Relaxed structures: P63/mmc RhTe(10-11) on P-62m CaAgAs(10-10)

5 cells of RhTe(10-11) on 4 of CaAgAs(10-10), with [1-10-1] along [0001]; the film is strained by −3.5% and −5.0% in the plane and +6.6% along its normal. The learned potential PET-MAD placed the film on the substrate, for up to three pairs of terminations. DFT then relaxed up to 6 Å on each side of the interface, with the rest of the substrate held and the rest of the film rigid, and the same atoms of each slab alone.

The interface (48 Ag, 48 As, 48 Ca, 40 Rh and 40 Te atoms), relaxed in r2SCAN+rVV10:
224
Lattice="-8.5283 0 0 -4.2642 -14.3607 0 0 0 50.4" pbc="T T F"
As -8.528 -14.356 7.389
As -4.264 -14.356 7.389
As -8.528 -7.175 7.389
As -4.264 -7.175 7.389
Ca -8.529 -11.462 7.477
Ca -4.265 -11.462 7.477
Ca -8.529 -4.282 7.477
Ca -4.265 -4.282 7.477
Ag -10.661 -8.773 7.646
Ag -6.397 -8.773 7.646
Ag -6.397 -1.593 7.646
Ag -2.132 -1.593 7.646
Ag -10.665 -13.459 8.938
Ag -6.401 -13.459 8.938
Ag -6.401 -6.278 8.938
Ag -2.137 -6.278 8.938
As -10.66 -10.79 9.391
As -6.396 -10.79 9.391
As -6.396 -3.609 9.391
As -2.132 -3.609 9.391
Ca -8.529 -8.629 9.991
Ca -4.265 -8.629 9.991
Ca -8.529 -1.448 9.991
Ca -4.265 -1.448 9.991
Ca -8.529 -12.288 11.034
Ca -4.265 -12.288 11.034
Ca -8.529 -5.108 11.034
Ca -4.265 -5.108 11.034
As -6.397 -7.183 11.555
As -2.133 -7.183 11.555
As -6.397 -0.003 11.555
As -2.133 -0.003 11.555
Ag -10.66 -9.875 12.043
Ag -6.396 -9.875 12.043
Ag -6.396 -2.694 12.043
Ag -2.132 -2.694 12.043
Ag -10.66 -12.562 13.595
Ag -6.396 -12.562 13.595
As -8.528 -10.771 13.595
As -4.264 -10.771 13.595
Ca -8.528 -7.799 13.595
Ca -4.264 -7.799 13.595
Ag -6.396 -5.382 13.595
Ag -2.132 -5.382 13.595
As -8.528 -3.59 13.595
As -4.264 -3.59 13.595
Ca -8.528 -0.619 13.595
Ca -4.264 -0.619 13.595
Ag -10.66 -9.875 15.146
Ag -6.396 -9.875 15.146
Ag -6.396 -2.694 15.146
Ag -2.132 -2.694 15.146
As -6.396 -7.18 15.668
As -2.132 -7.18 15.668
As -6.396 0 15.668
As -2.132 0 15.668
Ca -8.528 -12.256 16.168
Ca -4.264 -12.256 16.168
Ca -8.528 -5.076 16.168
Ca -4.264 -5.076 16.168
Ca -8.528 -8.666 17.24
Ca -4.264 -8.666 17.24
Ca -8.528 -1.486 17.24
Ca -4.264 -1.486 17.24
As -10.66 -10.771 17.74
As -6.396 -10.771 17.74
As -6.396 -3.59 17.74
As -2.132 -3.59 17.74
Ag -10.66 -13.465 18.261
Ag -6.396 -13.465 18.261
Ag -6.396 -6.284 18.261
Ag -2.132 -6.284 18.261
Ca -8.528 -11.389 19.813
Ca -4.264 -11.389 19.813
Ag -10.66 -8.972 19.813
Ag -6.396 -8.972 19.813
As -8.528 -7.18 19.813
As -4.264 -7.18 19.813
Ca -8.528 -4.209 19.813
Ca -4.264 -4.209 19.813
Ag -6.396 -1.792 19.813
Ag -2.132 -1.792 19.813
As -4.264 0 19.813
As 0 0 19.813
Ag -10.66 -13.465 21.365
Ag -6.396 -13.465 21.365
Ag -6.396 -6.284 21.365
Ag -2.132 -6.284 21.365
As -10.66 -10.771 21.886
As -6.396 -10.771 21.886
As -6.396 -3.59 21.886
As -2.132 -3.59 21.886
Ca -8.528 -8.666 22.386
Ca -4.264 -8.666 22.386
Ca -8.528 -1.486 22.386
Ca -4.264 -1.486 22.386
Ca -8.528 -12.256 23.458
Ca -4.264 -12.256 23.458
Ca -8.528 -5.076 23.458
Ca -4.264 -5.076 23.458
As -6.396 -7.18 23.959
As -2.132 -7.18 23.959
As -6.396 0 23.959
As -2.132 0 23.959
Ag -10.66 -9.875 24.48
Ag -6.396 -9.875 24.48
Ag -6.396 -2.694 24.48
Ag -2.132 -2.694 24.48
Ag -10.669 -12.567 26.03
Ag -6.418 -12.588 26.045
As -8.508 -10.778 26
As -4.271 -10.751 26.007
Ca -8.514 -7.801 26.006
Ca -4.261 -7.788 25.981
Ag -6.385 -5.315 25.987
Ag -2.154 -5.327 25.979
As -8.552 -3.552 25.981
As -4.271 -3.531 26.04
Ca -8.558 -0.62 26.07
Ca -4.286 -0.618 26.096
Ag -10.614 -9.819 27.469
Ag -6.409 -9.848 27.562
Ag -6.563 -2.665 27.703
Ag -2.088 -2.645 27.673
As -10.639 -7.156 27.987
As -6.383 -7.155 27.965
As -6.463 -0.007 28.146
As -6.453 -14.341 28.246
Ca -4.311 -12.277 28.505
Ca -8.541 -5.086 28.482
Ca -4.28 -5 28.534
Ca -8.536 -12.217 28.588
Ca -4.169 -8.577 29.579
Ca -8.516 -8.478 29.947
Ca -4.387 -1.53 29.866
As -10.608 -10.688 29.992
As -6.336 -10.656 30.133
Ca -8.712 -1.419 30.122
As -1.991 -3.681 30.218
As -6.58 -3.7 30.259
Ag -6.142 -6.36 30.423
Ag -2.318 -6.246 30.432
Ag -10.744 -13.272 30.589
Ag -6.894 -13.286 30.854
Rh -4.179 -11.028 31.21
Rh -8.393 -4.97 31.496
Rh -6.022 -8.793 31.785
Rh -2.702 -2.409 32.223
Rh -10.329 -9.904 32.275
Rh -4.707 -0.143 32.316
Rh -4.185 -6.937 32.635
Te -6.648 -1.668 32.608
Te -10.064 -7.077 32.877
Te -4.25 -4.346 32.862
Te -4.917 -12.795 32.992
Te -7.889 -10.005 33.014
Te -6.819 -6.631 33.12
Te -10.085 -12.391 33.325
Te -4.05 -9.461 33.401
Rh -0.482 -1.051 33.419
Rh -6.73 -4.088 33.636
Te -9.353 -3.686 33.596
Rh -7.483 -12.48 33.652
Te -2.953 -0.637 34.056
Rh -2.607 -5.266 34.666
Rh -4.849 -2.28 34.686
Rh -8.299 -8.1 34.767
Rh -11.791 -13.553 34.966
Rh -5.465 -11.049 34.988
Te -4.105 -6.837 36.232
Te -6.594 -3.972 36.223
Te -0.544 -1.042 36.235
Te -7.442 -12.485 36.28
Te -10.04 -9.674 36.254
Rh -9.21 -3.697 36.324
Te -5.83 -0.571 36.54
Te -6.689 -9.192 36.565
Te -9.197 -6.317 36.588
Te -3.26 -3.453 36.568
Rh -3.222 -0.825 36.684
Rh -6.651 -6.612 36.835
Rh -10.036 -12.368 36.89
Te -4.011 -11.973 36.894
Rh -4.136 -9.423 36.875
Rh -5.687 -13.52 38.051
Rh -8.245 -10.648 38.051
Rh -10.804 -7.776 38.051
Rh -4.834 -4.904 38.051
Rh -7.393 -2.032 38.051
Te -10.053 -12.323 39.542
Te -4.083 -9.451 39.542
Te -6.642 -6.579 39.542
Te -9.2 -3.707 39.542
Te -3.23 -0.835 39.542
Te -6.679 -11.83 39.776
Te -9.238 -8.957 39.776
Te -3.268 -6.085 39.776
Te -5.826 -3.213 39.776
Te -8.385 -0.341 39.776
Rh -4.149 -12.141 40.295
Rh -6.707 -9.269 40.295
Rh -9.266 -6.397 40.295
Rh -3.296 -3.525 40.295
Rh -5.854 -0.653 40.295
Rh -8.211 -13.239 41.312
Rh -10.77 -10.367 41.312
Rh -4.8 -7.495 41.312
Rh -7.358 -4.623 41.312
Rh -1.389 -1.751 41.312
Rh -6.288 -11.494 42.298
Rh -8.846 -8.621 42.298
Rh -2.877 -5.749 42.298
Rh -5.435 -2.877 42.298
Rh -7.993 -0.005 42.298
Te -3.78 -11.824 42.925
Te -6.339 -8.951 42.925
Te -8.897 -6.079 42.925
Te -2.927 -3.207 42.925
Te -5.486 -0.335 42.925
Te -6.265 -14.064 43.066
Te -8.823 -11.192 43.066
Te -2.853 -8.319 43.066
Te -5.412 -5.447 43.066
Te -7.971 -2.575 43.066

The strained slab of P63/mmc RhTe(10-11) alone (40 Rh and 40 Te atoms), relaxed in r2SCAN+rVV10:
80
Lattice="-8.5283 0 0 -4.2642 -14.3607 0 0 0 25.6" pbc="T T F"
Rh -9.167 -14.025 7.301
Rh -11.763 -11.131 7.289
Rh -5.796 -8.239 7.3
Rh -8.317 -5.418 7.295
Rh -2.406 -2.483 7.294
Te -4.97 -12.769 8.156
Te -7.527 -9.883 8.162
Te -10.078 -7.03 8.151
Te -4.124 -4.14 8.162
Te -6.664 -1.276 8.155
Te -9.221 -3.585 8.748
Te -10.061 -12.2 8.773
Te -4.094 -9.317 8.783
Te -6.635 -6.441 8.827
Te -3.223 -0.691 8.834
Rh -7.469 -12.434 8.933
Rh -10.031 -9.578 8.927
Rh -4.046 -6.698 8.927
Rh -6.628 -3.821 8.933
Rh -0.635 -0.965 8.924
Rh -11.673 -13.649 10.178
Rh -5.701 -10.773 10.183
Rh -8.262 -7.914 10.181
Rh -2.292 -5.024 10.18
Rh -4.848 -2.168 10.183
Te -7.54 -12.486 11.536
Te -10.103 -9.626 11.53
Te -4.122 -6.744 11.533
Te -6.693 -3.875 11.535
Te -0.713 -1.007 11.53
Te -4.146 -11.964 11.982
Te -6.704 -9.092 11.986
Te -9.265 -6.221 11.979
Te -3.292 -3.346 11.988
Te -5.853 -0.477 11.981
Rh -10.14 -12.278 12.19
Rh -4.17 -9.402 12.188
Rh -6.728 -6.529 12.185
Rh -9.288 -3.661 12.191
Rh -3.317 -0.783 12.184
Rh -5.755 -13.444 13.356
Rh -8.314 -10.572 13.356
Rh -2.344 -7.7 13.356
Rh -4.902 -4.828 13.356
Rh -7.461 -1.956 13.356
Te -10.121 -12.247 14.847
Te -4.152 -9.375 14.847
Te -6.71 -6.503 14.847
Te -9.269 -3.631 14.847
Te -3.299 -0.759 14.847
Te -6.747 -11.754 15.081
Te -9.306 -8.881 15.081
Te -3.336 -6.009 15.081
Te -5.895 -3.137 15.081
Te -8.453 -0.265 15.081
Rh -4.217 -12.065 15.6
Rh -6.776 -9.193 15.6
Rh -9.334 -6.321 15.6
Rh -3.364 -3.449 15.6
Rh -5.923 -0.577 15.6
Rh -8.28 -13.164 16.617
Rh -10.838 -10.291 16.617
Rh -4.869 -7.419 16.617
Rh -7.427 -4.547 16.617
Rh -1.457 -1.675 16.617
Rh -12.326 -14.29 17.603
Rh -6.356 -11.418 17.603
Rh -8.915 -8.545 17.603
Rh -2.945 -5.673 17.603
Rh -5.503 -2.801 17.603
Te -3.849 -11.748 18.23
Te -6.407 -8.875 18.23
Te -8.966 -6.003 18.23
Te -2.996 -3.131 18.23
Te -5.554 -0.259 18.23
Te -6.333 -13.988 18.371
Te -8.892 -11.116 18.371
Te -2.922 -8.243 18.371
Te -5.481 -5.371 18.371
Te -8.039 -2.499 18.371

The interface (48 Ag, 48 As, 48 Ca, 40 Rh and 40 Te atoms), relaxed in r2SCAN+rVV10:
224
Lattice="-8.5283 0 0 -4.2642 -14.3607 0 0 0 50.4" pbc="T T F"
Ag -10.664 -13.132 7.236
Ag -6.4 -13.132 7.236
Ag -6.4 -5.952 7.236
Ag -2.136 -5.952 7.236
As -10.658 -10.607 7.464
As -6.394 -10.607 7.464
As -6.394 -3.426 7.464
As -2.13 -3.426 7.464
Ca -8.526 -8.723 7.832
Ca -4.262 -8.723 7.832
Ca -8.526 -1.543 7.832
Ca -4.262 -1.543 7.832
Ca -8.531 -12.09 9.062
Ca -4.267 -12.09 9.062
Ca -8.531 -4.909 9.062
Ca -4.267 -4.909 9.062
As -10.661 -7.204 9.507
As -6.397 -7.204 9.507
As -6.397 -0.023 9.507
As -2.133 -0.023 9.507
Ag -10.664 -9.865 10.059
Ag -6.4 -9.865 10.059
Ag -6.4 -2.685 10.059
Ag -2.136 -2.685 10.059
Ag -10.659 -12.543 11.585
Ag -6.395 -12.543 11.585
As -8.529 -10.747 11.641
As -4.265 -10.747 11.641
Ca -8.529 -7.784 11.565
Ca -4.265 -7.784 11.565
Ag -6.395 -5.362 11.585
Ag -2.131 -5.362 11.585
As -8.529 -3.567 11.641
As -4.265 -3.567 11.641
Ca -8.529 -0.603 11.565
Ca -4.265 -0.603 11.565
Ag -10.66 -9.875 13.115
Ag -6.396 -9.875 13.115
Ag -6.396 -2.694 13.115
Ag -2.132 -2.694 13.115
As -6.396 -7.18 13.636
As -2.132 -7.18 13.636
As -6.396 0 13.636
As -2.132 0 13.636
Ca -8.528 -12.256 14.137
Ca -4.264 -12.256 14.137
Ca -8.528 -5.076 14.137
Ca -4.264 -5.076 14.137
Ca -8.528 -8.666 15.209
Ca -4.264 -8.666 15.209
Ca -8.528 -1.486 15.209
Ca -4.264 -1.486 15.209
As -10.66 -10.771 15.709
As -6.396 -10.771 15.709
As -6.396 -3.59 15.709
As -2.132 -3.59 15.709
Ag -10.66 -13.465 16.23
Ag -6.396 -13.465 16.23
Ag -6.396 -6.284 16.23
Ag -2.132 -6.284 16.23
Ca -8.528 -11.389 17.782
Ca -4.264 -11.389 17.782
Ag -10.66 -8.972 17.782
Ag -6.396 -8.972 17.782
As -8.528 -7.18 17.782
As -4.264 -7.18 17.782
Ca -8.528 -4.209 17.782
Ca -4.264 -4.209 17.782
Ag -6.396 -1.792 17.782
Ag -2.132 -1.792 17.782
As -4.264 0 17.782
As 0 0 17.782
Ag -10.66 -13.465 19.334
Ag -6.396 -13.465 19.334
Ag -6.396 -6.284 19.334
Ag -2.132 -6.284 19.334
As -10.66 -10.771 19.855
As -6.396 -10.771 19.855
As -6.396 -3.59 19.855
As -2.132 -3.59 19.855
Ca -8.528 -8.666 20.355
Ca -4.264 -8.666 20.355
Ca -8.528 -1.486 20.355
Ca -4.264 -1.486 20.355
Ca -8.528 -12.256 21.427
Ca -4.264 -12.256 21.427
Ca -8.528 -5.076 21.427
Ca -4.264 -5.076 21.427
As -6.396 -7.18 21.927
As -2.132 -7.18 21.927
As -6.396 0 21.927
As -2.132 0 21.927
Ag -10.66 -9.875 22.448
Ag -6.396 -9.875 22.448
Ag -6.396 -2.694 22.448
Ag -2.132 -2.694 22.448
Ag -10.66 -12.562 24
Ag -6.396 -12.562 24
As -8.528 -10.771 24
As -4.264 -10.771 24
Ca -8.528 -7.799 24
Ca -4.264 -7.799 24
Ag -6.396 -5.382 24
Ag -2.132 -5.382 24
As -8.528 -3.59 24
As -4.264 -3.59 24
Ca -8.528 -0.619 24
Ca -4.264 -0.619 24
Ag -10.66 -9.875 25.552
Ag -6.396 -9.875 25.552
Ag -6.396 -2.694 25.552
Ag -2.132 -2.694 25.552
As -6.388 -7.176 26.039
As -6.397 -0.013 26.015
As -10.641 -7.161 26.07
As -2.164 -0.019 26.079
Ca -8.524 -12.248 26.536
Ca -4.284 -12.293 26.569
Ca -8.536 -5.075 26.607
Ca -4.256 -5.064 26.599
Ca -4.206 -8.713 27.54
Ca -8.533 -8.702 27.632
Ca -8.545 -1.603 27.576
Ca -4.316 -1.522 27.739
As -6.394 -10.855 28.089
As -10.665 -10.745 28.18
As -2.176 -3.621 28.189
As -6.431 -3.61 28.262
Ag -10.585 -13.449 28.416
Ag -6.394 -6.301 28.526
Ag -6.526 -13.464 28.697
Ag -2.104 -6.279 28.712
Ag -6.202 -9.054 29.844
As -4.342 -14.335 29.892
As -4.198 -7.255 30.055
As -8.408 -7.168 30.136
Ag -2.158 -1.759 30.125
As -8.661 -14.277 30.246
Ca -8.55 -11.387 30.271
Ca -4.248 -11.433 30.274
Ag -10.564 -8.923 30.284
Ca -4.366 -4.334 30.373
Ag -6.563 -2.005 30.423
Ca -8.718 -4.243 30.531
Rh -10.887 -13.66 31.066
Rh -6.278 -6.782 31.287
Rh -8.019 -8.999 31.881
Rh -8.683 -0.967 32.084
Rh -2.428 -3.345 32.324
Rh -3.766 -7.721 32.422
Rh -8.624 -13.603 32.667
Te -4.292 -1.788 32.905
Te -6.032 -13.406 32.983
Te -3.48 -10.379 33.039
Te -9.82 -7.694 33.134
Te -6.891 -4.86 33.066
Te -8.599 -11.024 33.431
Rh -6.028 -10.728 33.548
Te -6.09 -8.149 33.478
Te -3.494 -5.327 33.508
Te -11.139 -13.974 33.557
Rh -6.726 -2.239 33.586
Rh -9.446 -5.179 33.751
Te -0.76 -2.561 34.041
Rh -2.689 -0.882 34.813
Rh -4.323 -12.537 34.939
Rh -10.272 -9.606 34.907
Rh -7.402 -6.577 35.096
Rh -5.246 -4.145 35.07
Te -6.042 -10.821 36.239
Te -8.613 -13.643 36.322
Te -3.467 -7.956 36.332
Te -6.809 -2.233 36.309
Te -9.399 -5.136 36.373
Te -3.559 -2.698 36.618
Te -5.229 -14.211 36.741
Te -11.185 -11.349 36.749
Te -8.631 -8.439 36.666
Rh -0.956 -2.448 36.753
Rh -11.21 -13.924 36.924
Rh -8.624 -11.019 36.921
Rh -6.086 -8.221 36.98
Te -5.964 -5.677 37.03
Rh -3.461 -5.246 36.986
Rh -6.81 -12.744 38.14
Rh -4.252 -9.872 38.14
Rh -10.222 -7 38.14
Rh -7.663 -4.128 38.14
Rh -5.104 -1.256 38.14
Te -11.176 -13.941 39.631
Te -8.618 -11.069 39.631
Te -6.059 -8.197 39.631
Te -3.501 -5.325 39.631
Te -0.942 -2.453 39.631
Te -5.244 -11.563 39.865
Te -2.685 -8.691 39.865
Te -8.655 -5.819 39.865
Te -6.097 -2.947 39.865
Te -3.538 -0.074 39.865
Rh -5.272 -14.124 40.384
Rh -11.242 -11.251 40.384
Rh -8.683 -8.379 40.384
Rh -6.125 -5.507 40.384
Rh -3.566 -2.635 40.384
Rh -9.335 -13.025 41.401
Rh -6.776 -10.153 41.401
Rh -4.218 -7.281 41.401
Rh -1.659 -4.409 41.401
Rh -7.629 -1.537 41.401
Rh -4.853 -11.899 42.387
Rh -10.823 -9.027 42.387
Rh -8.264 -6.155 42.387
Rh -5.705 -3.283 42.387
Rh -3.147 -0.411 42.387
Te -10.873 -11.569 43.014
Te -8.315 -8.697 43.014
Te -5.756 -5.825 43.014
Te -3.198 -2.953 43.014
Te -0.639 -0.081 43.014
Te -7.388 -12.201 43.155
Te -4.83 -9.329 43.155
Te -2.271 -6.457 43.155
Te -8.241 -3.585 43.155
Te -5.683 -0.713 43.155

The interface (48 Ag, 48 As, 48 Ca, 40 Rh and 40 Te atoms), relaxed in r2SCAN+rVV10:
224
Lattice="-8.5283 0 0 -4.2642 -14.3607 0 0 0 50.4" pbc="T T F"
Ca -8.53 -12.421 7.107
Ca -4.266 -12.421 7.107
Ca -8.53 -5.24 7.107
Ca -4.266 -5.24 7.107
As -10.662 -14.241 7.496
As -6.398 -14.241 7.496
As -6.398 -7.06 7.496
As -2.134 -7.06 7.496
Ag -10.664 -9.595 8.236
Ag -6.4 -9.595 8.236
Ag -6.4 -2.415 8.236
Ag -2.136 -2.415 8.236
As -8.53 -10.748 9.525
As -4.266 -10.748 9.525
Ca -8.53 -7.738 9.53
Ca -4.266 -7.738 9.53
As -8.53 -3.568 9.525
As -4.266 -3.568 9.525
Ca -8.53 -0.557 9.53
Ca -4.266 -0.557 9.53
Ag -10.661 -12.525 9.603
Ag -6.397 -12.525 9.603
Ag -6.397 -5.345 9.603
Ag -2.133 -5.345 9.603
Ag -10.661 -9.869 11.145
Ag -6.396 -9.869 11.145
Ag -6.396 -2.689 11.145
Ag -2.132 -2.689 11.145
As -10.662 -14.351 11.666
As -6.398 -14.351 11.666
As -6.398 -7.17 11.666
As -2.133 -7.17 11.666
Ca -8.528 -12.256 12.133
Ca -4.264 -12.256 12.133
Ca -8.528 -5.076 12.133
Ca -4.264 -5.076 12.133
Ca -8.528 -8.666 13.205
Ca -4.264 -8.666 13.205
Ca -8.528 -1.486 13.205
Ca -4.264 -1.486 13.205
As -10.66 -10.771 13.706
As -6.396 -10.771 13.706
As -6.396 -3.59 13.706
As -2.132 -3.59 13.706
Ag -10.66 -13.465 14.226
Ag -6.396 -13.465 14.226
Ag -6.396 -6.284 14.226
Ag -2.132 -6.284 14.226
Ca -8.528 -11.389 15.778
Ca -4.264 -11.389 15.778
Ag -10.66 -8.972 15.778
Ag -6.396 -8.972 15.778
As -8.528 -7.18 15.778
As -4.264 -7.18 15.778
Ca -8.528 -4.209 15.778
Ca -4.264 -4.209 15.778
Ag -6.396 -1.792 15.778
Ag -2.132 -1.792 15.778
As -4.264 0 15.778
As 0 0 15.778
Ag -10.66 -13.465 17.33
Ag -6.396 -13.465 17.33
Ag -6.396 -6.284 17.33
Ag -2.132 -6.284 17.33
As -10.66 -10.771 17.851
As -6.396 -10.771 17.851
As -6.396 -3.59 17.851
As -2.132 -3.59 17.851
Ca -8.528 -8.666 18.352
Ca -4.264 -8.666 18.352
Ca -8.528 -1.486 18.352
Ca -4.264 -1.486 18.352
Ca -8.528 -12.256 19.423
Ca -4.264 -12.256 19.423
Ca -8.528 -5.076 19.423
Ca -4.264 -5.076 19.423
As -6.396 -7.18 19.924
As -2.132 -7.18 19.924
As -6.396 0 19.924
As -2.132 0 19.924
Ag -10.66 -9.875 20.445
Ag -6.396 -9.875 20.445
Ag -6.396 -2.694 20.445
Ag -2.132 -2.694 20.445
Ag -10.66 -12.562 21.997
Ag -6.396 -12.562 21.997
As -8.528 -10.771 21.997
As -4.264 -10.771 21.997
Ca -8.528 -7.799 21.997
Ca -4.264 -7.799 21.997
Ag -6.396 -5.382 21.997
Ag -2.132 -5.382 21.997
As -8.528 -3.59 21.997
As -4.264 -3.59 21.997
Ca -8.528 -0.619 21.997
Ca -4.264 -0.619 21.997
Ag -10.66 -9.875 23.548
Ag -6.396 -9.875 23.548
Ag -6.396 -2.694 23.548
Ag -2.132 -2.694 23.548
As -6.396 -7.18 24.069
As -2.132 -7.18 24.069
As -6.396 0 24.069
As -2.132 0 24.069
Ca -8.528 -12.256 24.57
Ca -4.264 -12.256 24.57
Ca -8.528 -5.076 24.57
Ca -4.264 -5.076 24.57
Ca -8.503 -8.653 25.631
Ca -8.534 -1.508 25.574
Ca -4.284 -1.478 25.642
Ca -4.261 -8.65 25.655
As -2.157 -3.572 26.137
As -10.658 -10.787 26.177
As -6.404 -10.736 26.169
As -6.397 -3.608 26.167
Ag -10.639 -13.481 26.608
Ag -6.443 -13.424 26.618
Ag -2.119 -6.211 26.635
Ag -6.364 -6.307 26.7
Ag -10.576 -8.856 27.993
As -0.076 -0.008 28.005
Ag -2.207 -1.658 28.09
As -8.524 -14.256 28.177
Ca -4.326 -11.418 28.204
As -8.54 -7.13 28.193
As -4.122 -7.116 28.223
Ca -8.53 -4.137 28.198
Ag -6.433 -1.736 28.205
Ca -8.488 -11.331 28.252
Ag -6.299 -8.803 28.267
Ca -4.337 -4.22 28.265
Ag -10.828 -13.435 29.476
Ag -1.83 -5.926 29.949
Ag -6.11 -6.298 30.092
As -2.319 -3.301 30.134
As -6.526 -3.637 30.384
As -5.882 -10.245 30.501
Ca -8.41 -8.476 30.743
Ca -3.577 -8.452 30.77
Ca -4.611 -1.239 30.798
Ca -8.733 -0.877 30.782
As -10.276 -10.836 30.9
Ag -7.631 -12.098 31.048
Rh -3.919 -11.703 31.047
Rh -8.781 -3.736 31.228
Rh -10.055 -13.027 32.009
Rh -5.928 -8.308 32.205
Rh -2.379 -2.333 32.319
Te -10.213 -6.812 32.801
Rh -6.599 -3.385 32.831
Te -5.17 -12.672 33.136
Rh -10.238 -9.49 33.094
Te -4.168 -3.92 33.258
Te -6.736 -0.804 33.332
Te -6.775 -6.214 33.423
Te -7.642 -9.705 33.536
Rh -4.18 -6.516 33.688
Rh -7.754 -12.329 33.821
Te -9.093 -3.43 33.805
Te -3.381 -0.53 33.835
Te -4.147 -9.116 33.946
Rh -0.769 -0.837 33.913
Te -10.223 -11.796 34.241
Rh -5.699 -10.903 35.023
Rh -8.447 -7.728 35.026
Rh -5.139 -2.016 35.102
Rh -12.08 -13.238 35.21
Rh -2.492 -4.693 35.153
Te -4.283 -6.365 36.406
Te -7.601 -12.213 36.524
Te -10.211 -9.21 36.537
Te -6.827 -3.573 36.521
Rh -4.325 -8.978 36.619
Te -0.862 -0.725 36.554
Te -6.886 -8.716 36.925
Te -9.44 -5.961 36.87
Te -6.011 -0.19 36.929
Rh -10.221 -11.932 36.96
Te -3.449 -3.056 36.965
Te -4.25 -11.566 37.12
Rh -6.888 -6.176 37.107
Rh -3.457 -0.494 37.114
Rh -9.436 -3.38 37.156
Rh -5.907 -13.149 38.336
Rh -8.465 -10.277 38.336
Rh -2.496 -7.405 38.336
Rh -5.054 -4.532 38.336
Rh -7.613 -1.66 38.336
Te -10.273 -11.952 39.826
Te -4.303 -9.08 39.826
Te -6.862 -6.208 39.826
Te -9.42 -3.336 39.826
Te -3.45 -0.463 39.826
Te -4.34 -14.33 40.06
Te -6.899 -11.458 40.06
Te -9.457 -8.586 40.06
Te -3.488 -5.714 40.06
Te -6.046 -2.842 40.06
Rh -4.369 -11.77 40.579
Rh -6.927 -8.898 40.579
Rh -9.486 -6.026 40.579
Rh -3.516 -3.153 40.579
Rh -6.074 -0.281 40.579
Rh -8.431 -12.868 41.597
Rh -10.99 -9.996 41.597
Rh -5.02 -7.124 41.597
Rh -7.578 -4.252 41.597
Rh -1.609 -1.38 41.597
Rh -12.478 -13.994 42.583
Rh -6.508 -11.122 42.583
Rh -9.066 -8.25 42.583
Rh -3.097 -5.378 42.583
Rh -5.655 -2.506 42.583
Te -9.97 -14.324 43.21
Te -4 -11.452 43.21
Te -6.559 -8.58 43.21
Te -9.117 -5.708 43.21
Te -3.147 -2.836 43.21
Te -6.485 -13.692 43.35
Te -9.043 -10.82 43.35
Te -3.073 -7.948 43.35
Te -5.632 -5.076 43.35
Te -8.191 -2.204 43.35
